Relaxed crystal structures

Sn3Te4 (Pm-3m), relaxed in r2SCAN:
{"group": "Pm-3m", "cell": {"a": 6.148}, "sites": [["Sn", "3c", 0, 0.5, 0.5], ["Te", "1b", 0.5, 0.5, 0.5], ["Te", "3d", 0.5, 0, 0]]}
